Relaxed crystal structures

Ca3LaSi8 (P-4m2), relaxed in r2SCAN:
{"group": "P-4m2", "cell": {"a": 4.319, "c": 13.467}, "sites": [["Ca", "1a", 0, 0, 0], ["Ca", "2g", 0, 0.5, 0.2465], ["La", "1c", 0.5, 0.5, 0.5], ["Si", "2e", 0, 0, 0.4142], ["Si", "2f", 0.5, 0.5, 0.0851], ["Si", "2g", 0, 0.5, 0.6667], ["Si", "2g", 0, 0.5, 0.837]]}

Ca3ScSi8 (P-4m2), relaxed in r2SCAN:
{"group": "P-4m2", "cell": {"a": 4.229, "c": 13.265}, "sites": [["Ca", "1a", 0, 0, 0], ["Ca", "2g", 0, 0.5, 0.2517], ["Sc", "1c", 0.5, 0.5, 0.5], ["Si", "2e", 0, 0, 0.416], ["Si", "2f", 0.5, 0.5, 0.0862], ["Si", "2g", 0, 0.5, 0.6582], ["Si", "2g", 0, 0.5, 0.8325]]}

LaMg3Si8 (P-4m2), relaxed in r2SCAN:
{"group": "P-4m2", "cell": {"a": 4.37, "c": 12.584}, "sites": [["Mg", "1a", 0, 0, 0], ["Mg", "2g", 0, 0.5, 0.2489], ["La", "1c", 0.5, 0.5, 0.5], ["Si", "2e", 0, 0, 0.4063], ["Si", "2f", 0.5, 0.5, 0.0912], ["Si", "2g", 0, 0.5, 0.6699], ["Si", "2g", 0, 0.5, 0.8508]]}

CaLa3Si8 (P-4m2), relaxed in r2SCAN:
{"group": "P-4m2", "cell": {"a": 4.38, "c": 13.526}, "sites": [["Ca", "1a", 0, 0, 0], ["La", "1c", 0.5, 0.5, 0.5], ["La", "2g", 0, 0.5, 0.2474], ["Si", "2e", 0, 0, 0.4142], ["Si", "2f", 0.5, 0.5, 0.0852], ["Si", "2g", 0, 0.5, 0.6658], ["Si", "2g", 0, 0.5, 0.8371]]}
